Relaxed crystal structures

GdSBr (P21/c), relaxed in r2SCAN:
{"group": "P2_1/c", "cell": {"a": 6.867, "b": 6.947, "c": 6.843, "beta": 99.65}, "sites": [["Gd", "4e", 0.1797, 0.0363, 0.2911], ["S", "4e", 0.055, 0.7401, 0.5085], ["Br", "4e", 0.4192, 0.1236, 0.7055]]}

Li2GdAlS4 (I-42m), relaxed in r2SCAN:
{"group": "I-42m", "cell": {"a": 6.477, "c": 7.197}, "sites": [["Gd", "2a", 0, 0, 0], ["Al", "2b", 0, 0, 0.5], ["Li", "4d", 0, 0.5, 0.25], ["S", "8i", 0.2025, 0.2025, 0.326]]}

Sr2GdInS4 (I4/mmm), relaxed in PBE:
{"group": "I4/mmm", "cell": {"a": 5.937, "c": 12.19}, "sites": [["Gd", "2a", 0, 0, 0], ["In", "2b", 0, 0, 0.5], ["Sr", "4d", 0, 0.5, 0.25], ["S", "4c", 0, 0.5, 0], ["S", "4e", 0, 0, 0.2253]]}

Sr5Gd2Se4S4 (Cmmm), relaxed in PBE:
{"group": "Cmmm", "cell": {"a": 8.44, "b": 12.382, "c": 8.457}, "sites": [["Gd", "2b", 0.5, 0, 0], ["Gd", "2d", 0, 0, 0.5], ["Sr", "2c", 0.5, 0, 0.5], ["Sr", "8m", 0.25, 0.25, 0.2433], ["Se", "8o", 0.2455, 0, 0.2496], ["S", "4i", 0, 0.2815, 0], ["S", "4j", 0, 0.2305, 0.5]]}

NaBa2GdS4 (Fmm2), relaxed in r2SCAN:
{"group": "Fmm2", "cell": {"a": 12.705, "b": 8.561, "c": 8.579}, "sites": [["Gd", "4a", 0, 0, 0.02], ["Na", "4a", 0, 0, 0.4989], ["Ba", "8b", 0.25, 0.25, 0.2493], ["S", "8c", 0, 0.2422, 0.2411], ["S", "8d", 0.2131, 0, -0.0015]]}

KBa2GdS4 (I-42m), relaxed in PBE:
{"group": "I-42m", "cell": {"a": 7.734, "c": 7.796}, "sites": [["Gd", "2a", 0, 0, 0], ["K", "2b", 0, 0, 0.5], ["Ba", "4c", 0, 0.5, 0], ["S", "8i", 0.2011, 0.2011, 0.1934]]}
